Relaxed structures from a DFT study of the aqueous equilibrium [Mn(H2O)6]²⁺ + C2H4O7P2⁴⁻ ⇌ [Mn(C2H4O7P2)(H2O)4]²⁻ + 2 H2O; ligand, in any protonation state: 1-hydroxyethane-1,1-diphosphonate

They can include metastable forms and fragments. Learned potentials proposed many of the starting structures.

A dissolved species (2 C, 12 H, 1 Mn, 11 O and 2 P atoms, charge -2, sextet), relaxed in B3LYP-D4 in a continuum of water:
28
pbc="F F F"
Mn 0.892 1.25 -0.025
O 0.922 -0.408 1.295
P 0.485 -1.807 0.802
O 0.618 -2.868 1.888
O 1.213 -2.152 -0.504
C -1.36 -1.773 0.454
C -1.691 -2.74 -0.689
O -2.023 -2.23 1.659
P -2.011 -0.066 0.073
O -0.947 0.578 -0.854
O -2.104 0.701 1.403
O -3.355 -0.219 -0.618
H -2.781 -2.866 -0.765
H -1.318 -2.367 -1.653
H -1.239 -3.729 -0.506
O 0.872 3.016 -1.461
O 2.808 2.152 0.787
O -0.202 2.429 1.551
O 2.163 0.062 -1.461
H -1.352 -2.756 2.137
H 0.202 2.935 -2.159
H 1.701 3.206 -1.928
H 2.74 3.05 1.15
H 3.559 2.182 0.173
H -1.02 1.82 1.57
H -0.521 3.295 1.256
H 1.844 -0.863 -1.187
H 1.904 0.169 -2.389

A dissolved species (2 C, 10 H, 1 Mn, 10 O and 2 P atoms, charge -2, sextet), relaxed in B3LYP-D4 in a continuum of water:
25
pbc="F F F"
Mn -1.453 -0.49 0.976
O -0.036 1 1.262
P 1.411 0.767 0.75
O 2.313 1.961 1.03
O 1.938 -0.569 1.286
C 1.38 0.676 -1.127
C 2.479 -0.277 -1.613
O 1.669 2.009 -1.616
P -0.272 0.179 -1.842
O -0.788 -0.969 -0.924
O -1.207 1.394 -1.745
O -0.048 -0.297 -3.264
H 3.443 -0.034 -1.14
H 2.236 -1.323 -1.378
H 2.594 -0.185 -2.703
O -2.932 0.938 0.113
O -0.131 -1.925 2.053
O -3.104 -1.364 2.099
H 2.133 2.458 -0.881
H -2.333 1.234 -0.655
H -3.096 1.728 0.65
H -0.122 -2.826 1.696
H 0.759 -1.508 1.796
H -2.916 -1.735 2.977
H -3.916 -0.841 2.2

A dissolved species (2 C, 8 H, 1 Mn, 9 O and 2 P atoms, charge -2, sextet), relaxed in B3LYP-D4 in a continuum of water:
22
pbc="F F F"
Mn -0.378 0.551 -2.3
O 0.914 1.346 -0.887
P 1.059 1.066 0.611
O -0.191 1.71 1.393
O 2.323 1.572 1.23
C 0.823 -0.758 0.861
C 1.008 -1.123 2.33
O 1.848 -1.44 0.111
P -0.851 -1.298 0.217
O -0.664 -1.25 -1.323
O -1.162 -2.683 0.724
O -1.845 -0.207 0.669
H 2.002 -0.809 2.684
H 0.248 -0.634 2.955
H 0.917 -2.211 2.46
O -0.199 0.771 -4.241
O -2.301 1.278 -1.477
H -0.996 1.137 1.216
H 1.595 -1.425 -0.827
H 0.477 1.392 -4.546
H -2.291 0.788 -0.602
H -2.336 2.222 -1.257

A dissolved species (2 C, 12 H, 1 Mn, 11 O and 2 P atoms, charge -2, sextet), relaxed in B3LYP-D4 in a continuum of water:
28
pbc="F F F"
Mn 1.304 -0.758 -0.167
O 0.25 0.761 -1.204
P -1.265 0.592 -1.49
O -1.78 1.628 -2.475
O -1.578 -0.851 -1.92
C -2.107 0.882 0.15
C -2.286 2.384 0.405
O -3.415 0.262 0.082
P -1.208 0.095 1.599
O -0.382 -1.104 1.077
O -2.343 -0.345 2.516
O -0.276 1.148 2.212
H -1.329 2.92 0.338
H -2.709 2.561 1.406
H -2.972 2.808 -0.342
O 3.112 -0.443 -1.519
O 0.487 -2.341 -1.55
O 2.118 0.736 1.314
O 2.576 -2.351 0.837
H 0.972 -2.447 -2.382
H 3.968 -0.372 -1.068
H 2.346 -3.257 0.574
H 1.232 0.968 1.757
H -3.589 -0.067 0.986
H 3.041 0.365 -2.052
H 3.533 -2.284 0.691
H -0.366 -1.833 -1.784
H 2.665 0.341 2.01

A dissolved species (2 C, 12 H, 1 Mn, 11 O and 2 P atoms, charge -2, sextet), relaxed in B3LYP-D4 in a continuum of water:
28
pbc="F F F"
Mn 0.84 -2.061 0.828
O -1.88 -0.402 -0.336
P -1.569 0.928 -1.012
O -2.771 1.748 -1.381
O -0.708 0.659 -2.343
C -0.401 1.887 0.074
C -0.334 3.336 -0.404
O -0.95 1.897 1.407
P 1.315 1.132 0.16
O 1.158 -0.045 1.148
O 2.278 2.181 0.663
O 1.638 0.61 -1.258
H -1.336 3.789 -0.395
H 0.06 3.392 -1.429
H 0.325 3.922 0.253
O -0.522 -2.576 -0.869
O 2.409 -1.892 -0.815
O 1.575 -3.594 1.86
O -1.2 -1.707 1.894
H 0.266 0.543 -2.087
H -0.76 1.032 1.809
H -1.076 -3.357 -0.717
H -1.141 -1.79 -0.828
H 2.202 -0.965 -1.13
H 2.245 -2.473 -1.574
H 1.015 -3.927 2.575
H -1.095 -1.171 2.694
H -1.582 -1.096 1.211

A dissolved species (2 C, 10 H, 1 Mn, 10 O and 2 P atoms, charge -2, sextet), relaxed in B3LYP-D4 in a continuum of water:
25
pbc="F F F"
Mn 2.014 0.017 0.034
O 0.486 1.144 0.95
P -1.033 1.099 0.8
O -1.797 1.931 1.783
O -1.437 1.566 -0.687
C -1.538 -0.684 0.836
C -3.057 -0.816 0.79
O -1.088 -1.237 2.09
P -0.709 -1.627 -0.552
O 0.763 -1.709 -0.09
O -0.831 -0.726 -1.803
O -1.366 -2.979 -0.696
H -3.457 -0.405 -0.147
H -3.345 -1.875 0.855
H -3.518 -0.274 1.63
O 1.621 0.203 -2.166
O 3.653 -0.822 0.824
O 3.076 2.077 -0.195
H 3.795 2.112 -0.845
H 4.372 -0.212 1.04
H 0.673 -0.12 -2.2
H -0.128 -1.374 2.025
H -1.228 0.809 -1.318
H 1.608 1.112 -2.501
H 2.47 2.789 -0.455

A dissolved species (2 C, 8 H, 1 Mn, 9 O and 2 P atoms, charge -2, sextet), relaxed in B3LYP-D4 in a continuum of water:
22
pbc="F F F"
Mn -0.62 2.387 -0.213
O -1.678 0.586 -0.24
P -1.323 -0.562 0.704
O -1.496 -0.33 2.17
O -2.294 -1.803 0.318
C 0.363 -1.188 0.288
C 0.756 -2.311 1.247
O 0.267 -1.726 -1.049
P 1.647 0.204 0.251
O 0.95 1.479 0.788
O 2.843 -0.19 1.081
O 1.925 0.341 -1.259
H 0.836 -1.939 2.278
H 1.729 -2.729 0.952
H 0.007 -3.118 1.226
O 0.432 2.279 -2.13
O -1.452 4.128 0.157
H -2.293 -2.01 -0.632
H 0.795 -1.118 -1.609
H -0.101 2.018 -2.897
H 1.06 1.507 -1.939
H -2.352 4.096 0.509

A dissolved species (2 C, 10 H, 1 Mn, 10 O and 2 P atoms, charge -2, sextet), relaxed in B3LYP-D4 in a continuum of water:
25
pbc="F F F"
Mn -0.109 0.52 -1.785
O 0.666 -1.096 -0.669
P 0.911 -1.295 0.823
O 2.082 -0.305 1.308
O 1.263 -2.686 1.249
C -0.579 -0.645 1.692
C -1.811 -1.482 1.33
O -0.304 -0.745 3.104
P -0.84 1.159 1.275
O -1.349 1.191 -0.177
O -1.828 1.683 2.295
O 0.556 1.823 1.362
H -2.703 -1.075 1.832
H -1.671 -2.522 1.661
H -1.995 -1.48 0.247
O -1.47 0.527 -3.254
O 1.637 0.085 -3.273
O 1.217 2.22 -1.171
H 2.157 -0.684 -2.99
H 2.163 2.064 -1.312
H -1.153 0.236 -4.12
H -0.952 -0.184 3.564
H 1.077 2.197 -0.178
H 1.335 -0.134 -4.169
H 1.701 0.627 1.356

A dissolved species with 12 outer waters (2 C, 36 H, 1 Mn, 23 O and 2 P atoms, charge -2, sextet), relaxed in B3LYP-D4 in a continuum of water:
64
pbc="F F F"
Mn 1.038 1.561 0.443
O 1.081 -0.051 1.843
P 0.893 -1.513 1.389
O 1.097 -2.488 2.553
O 1.771 -1.822 0.177
C -0.9 -1.78 0.929
C -1.02 -2.958 -0.045
O -1.617 -2.091 2.141
P -1.664 -0.248 0.206
O -0.523 0.42 -0.612
O -2.111 0.662 1.358
O -2.82 -0.651 -0.703
H -2.079 -3.228 -0.162
H -0.615 -2.711 -1.033
H -0.478 -3.834 0.345
O 1.16 3.142 -1.157
O 2.496 2.7 1.716
O -0.607 2.816 1.328
O 2.694 0.502 -0.662
H -0.987 -2.561 2.717
H 0.271 3.201 -1.565
H 1.738 2.797 -1.879
H 2.548 3.65 1.527
H 3.403 2.34 1.539
H -1.308 2.102 1.379
H -0.942 3.465 0.691
H 2.426 -0.449 -0.516
H 2.688 0.718 -1.621
O -4.592 1.791 1.104
H -5.079 0.961 0.921
H -3.67 1.455 1.234
O 0.204 1.338 -4.373
H -0.394 1.844 -3.778
H 0.141 0.422 -3.998
O -1.313 2.42 -2.271
H -1.043 1.658 -1.697
H -2.292 2.4 -2.188
O 1.79 -1.616 5.006
H 1.548 -1.926 4.093
H 2.62 -2.072 5.207
O -3.958 1.67 -1.726
H -4.267 1.985 -0.852
H -3.56 0.797 -1.489
O 4.718 1.331 0.975
H 4.12 0.962 0.28
H 5.404 1.815 0.491
O -5.294 -0.882 0.37
H -5.897 -0.961 -0.384
H -4.386 -0.85 -0.034
O 1.839 -5.01 1.925
H 2.039 -4.985 0.977
H 1.565 -4.08 2.141
O -0.056 -0.962 -2.971
H 0.639 -1.637 -2.804
H -0.186 -0.508 -2.105
O 1.798 -2.911 -2.248
H 2.705 -2.762 -2.555
H 1.785 -2.573 -1.312
O -0.74 0.655 3.808
H -1.408 0.655 3.09
H 0.058 0.407 3.292
O 2.539 1.767 -3.099
H 3.254 2.078 -3.674
H 1.741 1.632 -3.68

A dissolved species with 12 outer waters (2 C, 36 H, 1 Mn, 23 O and 2 P atoms, charge -2, sextet), relaxed in B3LYP-D4 in a continuum of water:
64
pbc="F F F"
Mn 1.556 1.578 -0.877
O 1.845 0.05 0.6
P 1.623 -1.455 0.331
O 2.094 -2.298 1.514
O 2.272 -1.855 -0.996
C -0.234 -1.739 0.172
C -0.509 -2.803 -0.891
O -0.768 -2.261 1.404
P -1.141 -0.168 -0.248
O -0.306 0.548 -1.343
O -1.193 0.687 1.027
O -2.522 -0.534 -0.779
H -1.578 -3.061 -0.887
H -0.24 -2.444 -1.892
H 0.071 -3.714 -0.682
O 1.218 3.136 -2.48
O 3.434 2.652 -0.253
O 0.455 2.756 0.676
O 2.602 0.334 -2.43
H -0.58 -1.654 2.158
H 0.275 3.195 -2.731
H 1.467 4.036 -2.219
H 3.619 2.342 0.667
H 4.225 2.428 -0.767
H -0.195 2.048 0.938
H -0.11 3.462 0.278
H 2.576 -0.552 -1.96
H 1.943 0.226 -3.151
O 3.38 1.438 2.247
H 2.776 0.851 1.712
H 2.788 2.036 2.727
O -1.602 2.624 -2.496
H -1.157 1.851 -2.063
H -2.519 2.292 -2.619
O 2.102 -4.972 1.39
H 2.811 -5.269 1.978
H 2.093 -3.978 1.476
O 2.926 -4.489 -1.292
H 2.689 -4.819 -0.4
H 2.699 -3.527 -1.232
O -3.915 1.092 -2.44
H -4.655 1.43 -1.913
H -3.416 0.493 -1.822
O -1.318 4.482 -0.521
H -1.488 3.863 -1.278
H -0.939 5.277 -0.925
O -0.386 -0.382 3.403
H -0.543 0.177 2.607
H 0.587 -0.424 3.544
O -3.452 -2.843 1.925
H -2.519 -2.653 1.681
H -3.938 -2.039 1.635
O -4.637 -0.505 0.893
H -3.895 -0.529 0.234
H -4.381 0.252 1.463
O 2.333 -0.92 3.807
H 2.293 -1.462 2.972
H 2.869 -0.147 3.556
O 0.251 -0.156 -3.888
H -0.111 0.557 -4.433
H -0.073 0.037 -2.972
O -3.384 1.625 2.246
H -2.567 1.314 1.77
H -3.595 2.482 1.847
